Relaxed structures from a DFT study of these cases:
- the reaction Ga* + F* + Hhfac(g) → Ga(hfac)* + HF(g) at the added Ga atom (originally bonded to 6 F) on GaF3(01-12) with one added GaF3 unit
- the reaction Ga(hfac)* + 2 F* → GaF2(hfac)(g) at the added Ga atom (originally bonded to 6 F) on GaF3(01-12) with one added GaF3 unit
- the reaction Ga* + 3 F* → GaF3(g) at the added Ga atom (originally bonded to 6 F) on GaF3(01-12) with one added GaF3 unit
- the reaction Ga* + 3 F* + Hhfac(g) → GaF2(hfac)(g) + HF(g) at the added Ga atom (originally bonded to 6 F) on GaF3(01-12) with one added GaF3 unit
- the etch reaction GaF3(s) + Hhfac(g) → GaF2(hfac)(g) + HF(g) of bulk GaF3 (R-3c)
- the added Ga atom (originally bonded to 6 F) carrying 1 hfac (the surface has 1 F fewer) on GaF3(01-12) with one added GaF3 unit

They can include metastable forms and reference structures, such as a clean host or a free molecule. Learned potentials proposed many of the starting structures, and made any amorphous part.

A slab (C5F152Ga49HO2), relaxed in r2SCAN+rVV10 with the first 56 atoms held:
209
Lattice="14.2072 0 0 0.9766 14.1736 0 0 0 32.5" pbc="T T F"
F 6.819 0.623 6
F 13.922 0.623 6
F 3.511 4.167 6.001
F 10.614 4.166 6
F 7.306 7.71 6
F 14.411 7.71 6.001
F 3.999 11.253 6.001
F 11.103 11.253 6
F 2.131 0.551 7.268
F 9.235 0.551 7.268
F 4.355 1.89 7.332
F 11.459 1.89 7.331
F 5.927 4.095 7.269
F 13.031 4.095 7.268
F 1.047 5.433 7.332
F 8.151 5.433 7.331
F 2.62 7.638 7.269
F 9.723 7.638 7.268
F 4.843 8.977 7.332
F 11.947 8.977 7.331
F 6.415 11.182 7.269
F 13.519 11.181 7.269
F 1.536 12.52 7.332
F 8.639 12.52 7.331
Ga 0.254 0.226 7.605
Ga 7.357 0.226 7.605
Ga 4.05 3.77 7.606
Ga 11.153 3.77 7.605
Ga 0.742 7.313 7.606
Ga 7.846 7.313 7.605
Ga 4.538 10.857 7.606
Ga 11.642 10.857 7.605
Ga 3.792 0.278 8.02
Ga 10.896 0.278 8.02
Ga 0.484 3.821 8.02
Ga 7.588 3.821 8.02
Ga 4.28 7.365 8.02
Ga 11.384 7.365 8.02
Ga 0.973 10.908 8.02
Ga 8.076 10.908 8.02
F 7.137 2.047 8.249
F 14.241 2.047 8.249
F 2.252 3.317 8.225
F 9.355 3.317 8.225
F 3.829 5.591 8.25
F 10.933 5.591 8.249
F 6.048 6.86 8.226
F 13.151 6.86 8.225
F 7.626 9.134 8.249
F 14.729 9.134 8.25
F 2.74 10.403 8.226
F 9.844 10.403 8.225
F 4.318 12.678 8.249
F 11.421 12.678 8.249
F 6.536 13.947 8.225
F 13.639 13.947 8.225
F 4.569 3.447 9.467
F 11.674 3.442 9.46
F 1.255 6.996 9.479
F 8.369 6.99 9.463
F 5.068 10.536 9.463
F 12.141 10.558 9.496
F 1.756 14.072 9.463
F 8.852 14.081 9.468
F 3.416 0.88 9.71
F 10.521 0.869 9.712
F 7.208 4.422 9.709
F 14.317 4.419 9.709
F 3.909 7.968 9.708
F 11.017 7.964 9.709
F 7.72 11.511 9.714
F 14.806 11.521 9.702
F 2.96 11.519 10.832
F 5.764 0.892 10.86
F 12.875 0.878 10.853
F 1.012 2.234 10.872
F 8.111 2.247 10.878
F 2.459 4.424 10.86
F 9.558 4.43 10.852
F 4.814 5.785 10.873
F 11.915 5.778 10.858
F 6.261 7.976 10.855
F 13.373 7.967 10.888
F 1.519 9.314 10.876
F 8.608 9.334 10.874
F 10.066 11.527 10.922
F 5.3 12.878 10.877
F 12.405 12.866 10.917
Ga 0.467 0.458 11.213
Ga 7.569 0.469 11.222
Ga 4.263 4.013 11.219
Ga 11.363 4.009 11.209
Ga 8.067 7.558 11.213
Ga 4.758 11.1 11.214
Ga 0.966 7.545 11.25
Ga 11.868 11.089 11.29
Ga 1.217 11.094 11.447
Ga 4.025 0.477 11.479
Ga 11.126 0.471 11.48
Ga 0.714 4.007 11.474
Ga 7.817 4.021 11.478
Ga 11.622 7.549 11.473
Ga 4.52 7.562 11.473
Ga 8.315 11.108 11.488
F 2.217 0.053 11.829
F 9.315 0.058 11.834
F 3.73 2.304 11.843
F 10.828 2.304 11.826
F 6.008 3.601 11.833
F 13.111 3.585 11.817
F 0.426 5.828 11.844
F 7.525 5.849 11.836
F 2.722 7.122 11.826
F 9.81 7.128 11.82
F 4.223 9.391 11.833
F 11.316 9.363 11.843
F 13.639 10.645 11.812
F 6.5 10.688 11.826
F 0.933 12.92 11.845
F 8.005 12.938 11.842
F 0.099 1.086 12.99
F 7.188 1.111 12.988
F 10.982 4.647 12.974
F 3.889 4.652 12.993
F 0.643 8.145 13.041
F 7.697 8.192 12.982
F 4.383 11.746 12.987
F 11.583 11.664 13.079
F 4.553 0.142 13.242
F 11.687 0.181 13.226
F 1.26 3.641 13.226
F 8.343 3.683 13.239
F 5.061 7.215 13.228
F 12.163 7.16 13.218
F 1.826 10.76 13.183
F 8.825 10.764 13.244
F 13.941 11.71 14.349
F 9.563 1.072 14.426
F 13.371 4.585 14.379
F 1.554 5.952 14.434
F 10.077 8.104 14.439
F 5.328 9.544 14.427
F 12.452 9.474 14.381
F 2.458 1.024 14.453
F 4.821 2.456 14.498
F 11.972 2.461 14.474
F 6.256 4.571 14.474
F 8.656 5.985 14.471
F 2.987 8.127 14.457
F 6.759 11.658 14.477
F 9.123 13.088 14.493
F 2.045 13.074 14.589
Ga 0.657 0.716 14.685
Ga 7.771 0.709 14.676
Ga 4.45 4.258 14.688
Ga 11.573 4.253 14.659
Ga 8.275 7.785 14.668
Ga 4.959 11.332 14.674
Ga 1.206 7.742 14.765
Ga 12.147 11.282 14.844
Ga 11.885 7.774 15.043
Ga 1.457 11.296 14.99
Ga 4.267 0.681 15.098
Ga 11.359 0.7 15.078
Ga 0.946 4.226 15.06
Ga 8.07 4.227 15.097
Ga 4.787 7.778 15.076
Ga 8.579 11.307 15.107
F 6.628 7.317 15.348
F 10.396 10.853 15.342
F 6.119 0.266 15.376
F 13.233 0.253 15.389
F 0.506 2.385 15.441
F 7.607 2.381 15.443
F 2.803 3.82 15.399
F 9.929 3.801 15.362
F 4.303 5.938 15.448
F 11.436 5.918 15.436
F 13.728 7.334 15.4
F 8.104 9.444 15.441
F 0.972 9.496 15.367
F 3.287 10.898 15.383
F 4.788 12.999 15.439
F 11.867 13.065 15.352
F 12.791 10.925 16.574
F 3.889 1.219 16.709
F 11.019 1.288 16.682
F 0.49 4.779 16.652
F 7.727 4.799 16.704
F 11.515 8.293 16.681
F 4.522 8.411 16.677
F 1.044 11.763 16.714
F 8.197 11.858 16.715
F 1.914 7.278 16.818
Ga 13.94 11.048 18.048
C 1.708 7.414 18.222
O 0.919 9.604 18.184
C 14.768 8.396 18.431
F 1.468 6.208 18.676
F 2.837 7.864 18.708
C 13.542 7.929 18.827
H 13.385 6.869 18.948
O 12.533 10.073 18.979
F 14.01 12.496 18.976
C 12.482 8.823 19.065
F 10.119 8.961 19.113
F 10.99 6.982 19.261
C 11.144 8.268 19.583
F 11.149 8.363 20.925

A slab (C5F152Ga49HO2), relaxed in r2SCAN+rVV10 with the first 56 atoms held:
209
Lattice="14.2072 0 0 0.9766 14.1736 0 0 0 32.5" pbc="T T F"
F 6.819 0.623 6
F 13.922 0.623 6
F 3.511 4.167 6.001
F 10.614 4.166 6
F 7.306 7.71 6
F 14.411 7.71 6.001
F 3.999 11.253 6.001
F 11.103 11.253 6
F 2.131 0.551 7.268
F 9.235 0.551 7.268
F 4.355 1.89 7.332
F 11.459 1.89 7.331
F 5.927 4.095 7.269
F 13.031 4.095 7.268
F 1.047 5.433 7.332
F 8.151 5.433 7.331
F 2.62 7.638 7.269
F 9.723 7.638 7.268
F 4.843 8.977 7.332
F 11.947 8.977 7.331
F 6.415 11.182 7.269
F 13.519 11.181 7.269
F 1.536 12.52 7.332
F 8.639 12.52 7.331
Ga 0.254 0.226 7.605
Ga 7.357 0.226 7.605
Ga 4.05 3.77 7.606
Ga 11.153 3.77 7.605
Ga 0.742 7.313 7.606
Ga 7.846 7.313 7.605
Ga 4.538 10.857 7.606
Ga 11.642 10.857 7.605
Ga 3.792 0.278 8.02
Ga 10.896 0.278 8.02
Ga 0.484 3.821 8.02
Ga 7.588 3.821 8.02
Ga 4.28 7.365 8.02
Ga 11.384 7.365 8.02
Ga 0.973 10.908 8.02
Ga 8.076 10.908 8.02
F 7.137 2.047 8.249
F 14.241 2.047 8.249
F 2.252 3.317 8.225
F 9.355 3.317 8.225
F 3.829 5.591 8.25
F 10.933 5.591 8.249
F 6.048 6.86 8.226
F 13.151 6.86 8.225
F 7.626 9.134 8.249
F 14.729 9.134 8.25
F 2.74 10.403 8.226
F 9.844 10.403 8.225
F 4.318 12.678 8.249
F 11.421 12.678 8.249
F 6.536 13.947 8.225
F 13.639 13.947 8.225
F 4.569 3.447 9.467
F 11.673 3.442 9.46
F 1.255 6.996 9.479
F 8.369 6.99 9.463
F 5.067 10.536 9.463
F 12.141 10.558 9.496
F 1.756 14.072 9.463
F 8.851 14.082 9.468
F 3.416 0.88 9.71
F 10.521 0.869 9.712
F 7.209 4.422 9.709
F 14.317 4.419 9.709
F 3.909 7.969 9.708
F 11.017 7.964 9.708
F 7.719 11.512 9.714
F 14.806 11.52 9.702
F 2.959 11.519 10.833
F 5.764 0.893 10.86
F 12.874 0.878 10.853
F 1.012 2.233 10.873
F 8.111 2.247 10.878
F 2.459 4.423 10.86
F 9.558 4.43 10.852
F 4.815 5.785 10.871
F 11.915 5.778 10.858
F 6.261 7.976 10.854
F 13.373 7.967 10.887
F 1.519 9.314 10.877
F 8.607 9.334 10.873
F 10.065 11.527 10.921
F 5.299 12.878 10.877
F 12.405 12.865 10.917
Ga 0.466 0.458 11.213
Ga 7.569 0.469 11.222
Ga 4.263 4.014 11.219
Ga 11.363 4.008 11.21
Ga 8.066 7.558 11.213
Ga 4.757 11.1 11.215
Ga 0.966 7.545 11.251
Ga 11.867 11.089 11.29
Ga 1.216 11.094 11.449
Ga 4.024 0.477 11.48
Ga 11.126 0.47 11.481
Ga 0.714 4.006 11.474
Ga 7.818 4.021 11.479
Ga 11.622 7.549 11.472
Ga 4.52 7.562 11.472
Ga 8.314 11.108 11.488
F 2.216 0.052 11.829
F 9.314 0.058 11.834
F 3.73 2.305 11.842
F 10.827 2.304 11.826
F 6.009 3.602 11.833
F 13.112 3.585 11.817
F 0.426 5.827 11.844
F 7.526 5.849 11.836
F 2.722 7.121 11.826
F 9.81 7.128 11.819
F 4.222 9.39 11.833
F 11.315 9.363 11.842
F 13.638 10.644 11.811
F 6.5 10.688 11.825
F 0.932 12.919 11.845
F 8.004 12.938 11.841
F 0.097 1.084 12.989
F 7.186 1.112 12.988
F 10.983 4.646 12.976
F 3.89 4.653 12.992
F 0.643 8.144 13.042
F 7.697 8.193 12.981
F 4.381 11.746 12.987
F 11.582 11.665 13.079
F 4.552 0.143 13.243
F 11.685 0.18 13.227
F 1.26 3.64 13.226
F 8.346 3.683 13.239
F 5.062 7.215 13.227
F 12.164 7.159 13.216
F 1.824 10.759 13.185
F 8.824 10.764 13.243
F 2.455 1.022 14.448
F 9.56 1.071 14.428
F 13.371 4.582 14.384
F 1.553 5.95 14.434
F 10.077 8.104 14.434
F 5.327 9.546 14.426
F 12.452 9.473 14.377
F 13.94 11.709 14.35
F 4.823 2.456 14.494
F 11.967 2.46 14.474
F 6.258 4.573 14.47
F 8.657 5.986 14.472
F 2.988 8.126 14.455
F 6.757 11.659 14.473
F 9.119 13.09 14.491
F 2.043 13.072 14.592
Ga 0.655 0.714 14.685
Ga 7.768 0.71 14.677
Ga 4.453 4.259 14.686
Ga 11.572 4.253 14.662
Ga 8.276 7.786 14.668
Ga 4.957 11.334 14.675
Ga 1.207 7.74 14.766
Ga 12.145 11.281 14.844
Ga 11.885 7.774 15.038
Ga 1.455 11.294 14.993
Ga 4.264 0.685 15.098
Ga 11.356 0.699 15.08
Ga 0.948 4.222 15.06
Ga 8.071 4.228 15.097
Ga 4.788 7.779 15.074
Ga 8.577 11.308 15.105
F 6.629 7.318 15.347
F 10.394 10.854 15.341
F 6.116 0.27 15.379
F 13.23 0.252 15.389
F 0.504 2.382 15.441
F 7.607 2.383 15.443
F 2.806 3.819 15.396
F 9.93 3.806 15.371
F 4.306 5.938 15.447
F 11.437 5.92 15.435
F 13.728 7.333 15.4
F 8.104 9.445 15.439
F 0.973 9.493 15.369
F 3.286 10.899 15.384
F 4.788 13.001 15.439
F 11.865 13.064 15.353
F 12.789 10.918 16.573
F 3.873 1.233 16.703
F 11.018 1.286 16.684
F 0.504 4.766 16.659
F 7.723 4.8 16.704
F 11.514 8.296 16.674
F 4.524 8.412 16.676
F 1.039 11.756 16.718
F 8.193 11.86 16.711
F 1.924 7.276 16.812
Ga 13.932 11.032 18.05
C 1.72 7.411 18.218
O 0.919 9.596 18.191
C 14.773 8.385 18.427
F 1.492 6.203 18.671
F 2.846 7.87 18.702
C 13.547 7.907 18.807
H 13.395 6.844 18.914
C 12.478 8.793 19.041
O 12.524 10.043 18.968
F 13.989 12.48 18.979
F 10.114 8.93 19.084
F 10.983 6.946 19.177
C 11.137 8.222 19.537
F 11.136 8.279 20.881

A slab (C5F152Ga49HO2), relaxed in r2SCAN+rVV10 with the first 56 atoms held:
209
Lattice="14.2072 0 0 0.9766 14.1736 0 0 0 32.5" pbc="T T F"
F 6.819 0.623 6
F 13.922 0.623 6
F 3.511 4.167 6.001
F 10.614 4.166 6
F 7.306 7.71 6
F 14.411 7.71 6.001
F 3.999 11.253 6.001
F 11.103 11.253 6
F 2.131 0.551 7.268
F 9.235 0.551 7.268
F 4.355 1.89 7.332
F 11.459 1.89 7.331
F 5.927 4.095 7.269
F 13.031 4.095 7.268
F 1.047 5.433 7.332
F 8.151 5.433 7.331
F 2.62 7.638 7.269
F 9.723 7.638 7.268
F 4.843 8.977 7.332
F 11.947 8.977 7.331
F 6.415 11.182 7.269
F 13.519 11.181 7.269
F 1.536 12.52 7.332
F 8.639 12.52 7.331
Ga 0.254 0.226 7.605
Ga 7.357 0.226 7.605
Ga 4.05 3.77 7.606
Ga 11.153 3.77 7.605
Ga 0.742 7.313 7.606
Ga 7.846 7.313 7.605
Ga 4.538 10.857 7.606
Ga 11.642 10.857 7.605
Ga 3.792 0.278 8.02
Ga 10.896 0.278 8.02
Ga 0.484 3.821 8.02
Ga 7.588 3.821 8.02
Ga 4.28 7.365 8.02
Ga 11.384 7.365 8.02
Ga 0.973 10.908 8.02
Ga 8.076 10.908 8.02
F 7.137 2.047 8.249
F 14.241 2.047 8.249
F 2.252 3.317 8.225
F 9.355 3.317 8.225
F 3.829 5.591 8.25
F 10.933 5.591 8.249
F 6.048 6.86 8.226
F 13.151 6.86 8.225
F 7.626 9.134 8.249
F 14.729 9.134 8.25
F 2.74 10.403 8.226
F 9.844 10.403 8.225
F 4.318 12.678 8.249
F 11.421 12.678 8.249
F 6.536 13.947 8.225
F 13.639 13.947 8.225
F 4.57 3.447 9.466
F 11.675 3.441 9.464
F 1.268 6.98 9.458
F 8.358 6.99 9.465
F 5.068 10.535 9.464
F 12.135 10.567 9.506
F 1.758 14.078 9.466
F 8.853 14.081 9.469
F 3.419 0.879 9.711
F 10.528 0.862 9.717
F 7.213 4.417 9.712
F 14.317 4.419 9.712
F 3.901 7.972 9.707
F 11.005 7.961 9.706
F 7.725 11.506 9.718
F 14.805 11.539 9.694
F 13.36 7.961 10.841
F 1.522 9.323 10.832
F 2.965 11.524 10.831
F 5.768 0.891 10.863
F 12.88 0.877 10.86
F 1.014 2.243 10.881
F 8.115 2.243 10.882
F 2.459 4.43 10.862
F 9.562 4.426 10.861
F 4.803 5.791 10.872
F 11.913 5.774 10.855
F 6.249 7.973 10.855
F 8.604 9.328 10.885
F 10.069 11.528 10.941
F 5.302 12.877 10.879
F 12.411 12.861 10.934
Ga 0.472 0.464 11.217
Ga 7.574 0.465 11.224
Ga 4.265 4.013 11.214
Ga 11.367 4.005 11.215
Ga 0.952 7.557 11.201
Ga 8.056 7.553 11.22
Ga 4.762 11.1 11.215
Ga 11.87 11.086 11.316
Ga 1.219 11.098 11.429
Ga 4.029 0.477 11.479
Ga 11.132 0.465 11.489
Ga 0.716 4.019 11.481
Ga 7.821 4.016 11.484
Ga 11.613 7.544 11.469
Ga 4.508 7.565 11.472
Ga 8.318 11.103 11.495
F 2.221 0.056 11.831
F 9.319 0.055 11.838
F 3.731 2.304 11.841
F 10.835 2.299 11.829
F 6.009 3.598 11.83
F 13.118 3.599 11.835
F 0.426 5.85 11.837
F 7.517 5.842 11.838
F 2.698 7.146 11.822
F 9.801 7.112 11.804
F 4.221 9.394 11.839
F 11.316 9.355 11.841
F 13.651 10.633 11.798
F 6.501 10.683 11.828
F 0.944 12.919 11.85
F 8.005 12.934 11.843
F 0.107 1.103 12.992
F 7.198 1.106 12.991
F 11.005 4.639 12.986
F 3.895 4.653 12.982
F 0.58 8.219 12.968
F 7.657 8.176 12.987
F 4.385 11.733 12.995
F 11.61 11.64 13.113
F 4.555 0.131 13.24
F 11.697 0.171 13.234
F 1.244 3.678 13.242
F 8.358 3.687 13.244
F 5.032 7.232 13.236
F 12.173 7.158 13.206
F 1.838 10.725 13.163
F 8.831 10.75 13.248
F 10.039 8.102 14.323
F 13.958 11.679 14.321
F 9.578 1.05 14.444
F 6.273 4.58 14.448
F 1.534 5.998 14.431
F 2.932 8.131 14.425
F 12.461 9.457 14.363
F 2.474 1.038 14.454
F 4.869 2.44 14.463
F 11.972 2.453 14.463
F 13.386 4.578 14.52
F 8.624 5.991 14.52
F 5.299 9.537 14.534
F 6.763 11.643 14.455
F 2.057 13.092 14.538
F 9.138 13.076 14.476
Ga 0.676 0.743 14.686
Ga 7.784 0.693 14.676
Ga 4.481 4.236 14.664
Ga 11.571 4.239 14.68
Ga 1.136 7.787 14.65
Ga 8.254 7.794 14.677
Ga 4.97 11.346 14.685
Ga 12.178 11.247 14.907
Ga 1.478 11.318 14.938
Ga 11.83 7.782 15.031
Ga 4.289 0.688 15.094
Ga 11.378 0.682 15.088
Ga 0.989 4.246 15.1
Ga 8.071 4.215 15.11
Ga 4.733 7.756 15.089
Ga 8.596 11.304 15.106
F 6.132 0.247 15.372
F 13.263 0.262 15.393
F 7.61 2.366 15.434
F 2.838 3.778 15.351
F 9.925 3.792 15.379
F 4.294 5.909 15.424
F 11.403 5.923 15.4
F 6.585 7.363 15.379
F 13.721 7.373 15.394
F 1.02 9.492 15.435
F 3.285 10.924 15.38
F 10.408 10.859 15.363
F 4.8 13.011 15.449
F 11.918 13.043 15.382
F 0.527 2.407 15.467
F 8.113 9.448 15.455
F 11.319 8.312 16.605
F 12.876 10.833 16.59
F 1.031 11.807 16.649
F 3.911 1.258 16.694
F 11.055 1.298 16.684
F 7.678 4.752 16.717
F 0.754 4.871 16.711
F 4.25 8.278 16.688
F 8.171 11.878 16.694
F 12.821 6.282 17.892
Ga 14.267 10.685 17.918
O 13.679 8.905 18.171
O 1.866 10.216 18.422
C 14.363 7.931 18.624
C 2.263 9.088 18.832
F 4.468 9.976 18.828
C 1.516 7.912 18.895
C 13.5 6.701 18.96
F 13.718 11.808 19.107
H 1.973 7.009 19.267
F 14.237 5.692 19.422
C 3.673 9.114 19.45
F 4.24 7.91 19.458
F 12.621 7.05 19.906
F 3.536 9.519 20.726

A slab (C5F152Ga49HO2), relaxed in r2SCAN+rVV10 with the first 56 atoms held:
209
Lattice="14.2072 0 0 0.9766 14.1736 0 0 0 32.5" pbc="T T F"
F 6.819 0.623 6
F 13.922 0.623 6
F 3.511 4.167 6.001
F 10.614 4.166 6
F 7.306 7.71 6
F 14.411 7.71 6.001
F 3.999 11.253 6.001
F 11.103 11.253 6
F 2.131 0.551 7.268
F 9.235 0.551 7.268
F 4.355 1.89 7.332
F 11.459 1.89 7.331
F 5.927 4.095 7.269
F 13.031 4.095 7.268
F 1.047 5.433 7.332
F 8.151 5.433 7.331
F 2.62 7.638 7.269
F 9.723 7.638 7.268
F 4.843 8.977 7.332
F 11.947 8.977 7.331
F 6.415 11.182 7.269
F 13.519 11.181 7.269
F 1.536 12.52 7.332
F 8.639 12.52 7.331
Ga 0.254 0.226 7.605
Ga 7.357 0.226 7.605
Ga 4.05 3.77 7.606
Ga 11.153 3.77 7.605
Ga 0.742 7.313 7.606
Ga 7.846 7.313 7.605
Ga 4.538 10.857 7.606
Ga 11.642 10.857 7.605
Ga 3.792 0.278 8.02
Ga 10.896 0.278 8.02
Ga 0.484 3.821 8.02
Ga 7.588 3.821 8.02
Ga 4.28 7.365 8.02
Ga 11.384 7.365 8.02
Ga 0.973 10.908 8.02
Ga 8.076 10.908 8.02
F 7.137 2.047 8.249
F 14.241 2.047 8.249
F 2.252 3.317 8.225
F 9.355 3.317 8.225
F 3.829 5.591 8.25
F 10.933 5.591 8.249
F 6.048 6.86 8.226
F 13.151 6.86 8.225
F 7.626 9.134 8.249
F 14.729 9.134 8.25
F 2.74 10.403 8.226
F 9.844 10.403 8.225
F 4.318 12.678 8.249
F 11.421 12.678 8.249
F 6.536 13.947 8.225
F 13.639 13.947 8.225
F 11.673 3.434 9.459
F 4.575 3.453 9.47
F 1.24 7.005 9.493
F 8.347 6.991 9.464
F 5.07 10.533 9.464
F 12.132 10.557 9.5
F 1.761 14.078 9.458
F 8.852 14.078 9.469
F 3.428 0.881 9.712
F 10.521 0.856 9.717
F 7.215 4.421 9.711
F 14.33 4.43 9.71
F 3.935 7.957 9.72
F 10.997 7.996 9.684
F 7.722 11.508 9.716
F 14.799 11.524 9.695
F 12.87 0.878 10.85
F 11.904 5.768 10.829
F 2.962 11.522 10.83
F 5.772 0.889 10.87
F 1.021 2.245 10.853
F 8.119 2.24 10.877
F 2.475 4.433 10.865
F 9.566 4.421 10.864
F 4.845 5.785 10.9
F 6.262 7.994 10.914
F 1.52 9.317 10.85
F 8.596 9.328 10.885
F 10.063 11.526 10.931
F 5.303 12.876 10.877
F 12.4 12.851 10.932
F 13.369 7.955 10.958
Ga 0.469 0.47 11.206
Ga 7.576 0.463 11.225
Ga 4.275 4.012 11.226
Ga 11.372 3.994 11.212
Ga 8.052 7.549 11.224
Ga 4.756 11.097 11.215
Ga 0.986 7.553 11.279
Ga 11.862 11.079 11.306
Ga 11.59 7.544 11.409
Ga 1.212 11.096 11.437
Ga 4.029 0.474 11.484
Ga 11.133 0.456 11.488
Ga 0.73 4.013 11.478
Ga 7.822 4.013 11.477
Ga 4.522 7.557 11.505
Ga 8.313 11.104 11.493
F 2.219 0.064 11.826
F 9.318 0.052 11.842
F 3.739 2.303 11.845
F 10.839 2.288 11.833
F 6.02 3.584 11.835
F 13.124 3.588 11.809
F 7.51 5.839 11.844
F 2.744 7.088 11.823
F 9.782 7.101 11.765
F 11.29 9.349 11.828
F 4.218 9.39 11.846
F 13.633 10.624 11.796
F 6.503 10.681 11.831
F 0.916 12.928 11.807
F 8.006 12.933 11.849
F 0.435 5.832 11.869
F 0.101 1.141 12.961
F 7.213 1.105 12.998
F 3.917 4.642 13.006
F 11.006 4.601 12.993
F 7.8 8.176 13.036
F 4.408 11.735 12.986
F 0.806 8.182 13.057
F 11.569 11.605 13.112
F 4.565 0.134 13.245
F 11.672 0.121 13.237
F 1.291 3.649 13.225
F 8.363 3.667 13.234
F 11.862 7.091 13.175
F 1.813 10.765 13.163
F 8.843 10.755 13.25
F 5.032 7.249 13.286
F 13.899 11.71 14.271
F 2.099 13.127 14.275
F 13.39 4.483 14.398
F 8.682 5.981 14.428
F 12.357 9.375 14.366
F 9.591 1.016 14.491
F 2.502 1.062 14.474
F 4.876 2.439 14.499
F 11.966 2.387 14.471
F 6.283 4.567 14.479
F 1.688 5.92 14.491
F 5.342 9.527 14.542
F 6.763 11.657 14.483
F 9.147 13.065 14.486
Ga 0.695 0.719 14.639
F 2.972 8.173 14.626
Ga 7.792 0.691 14.683
Ga 4.476 4.235 14.698
Ga 11.6 4.176 14.672
Ga 8.266 7.751 14.749
Ga 4.958 11.327 14.684
F 13.676 7.046 14.809
Ga 1.211 7.693 14.849
Ga 12.184 11.215 14.877
Ga 1.457 11.429 14.931
Ga 11.931 7.63 14.984
F 10.097 8.03 15.047
Ga 11.402 0.62 15.102
Ga 4.294 0.674 15.105
Ga 0.997 4.213 15.077
Ga 8.094 4.213 15.079
Ga 8.591 11.305 15.1
Ga 4.774 7.764 15.166
F 13.281 0.225 15.339
F 0.783 9.593 15.291
F 3.267 10.889 15.309
F 6.148 0.238 15.379
F 0.532 2.37 15.439
F 7.628 2.374 15.443
F 2.846 3.758 15.412
F 9.947 3.767 15.366
F 6.63 7.285 15.412
F 8.07 9.455 15.42
F 10.422 10.826 15.394
F 4.786 12.998 15.445
F 11.925 12.981 15.44
F 11.467 5.845 15.504
F 4.327 5.904 15.477
F 12.981 10.671 16.549
F 1.179 12.164 16.504
F 3.964 1.21 16.728
F 11.096 1.222 16.71
F 0.543 4.786 16.66
F 7.797 4.835 16.68
F 0.873 7.709 16.737
F 12.422 8.163 16.7
F 8.231 11.846 16.717
F 4.518 8.308 16.802
Ga 13.975 9.184 17.229
O 1.369 9.984 17.875
F 3.556 11.352 18.083
O 13.189 9.195 18.941
C 1.401 10.745 18.882
C 2.699 11.551 19.072
F 2.414 12.854 19.154
C 13.503 10.056 19.832
C 14.615 10.876 19.853
F 3.282 11.182 20.225
F 11.276 10.365 20.514
H 14.756 11.567 20.669
C 12.494 10.097 20.986
F 12.461 8.908 21.596
F 12.812 11.027 21.89
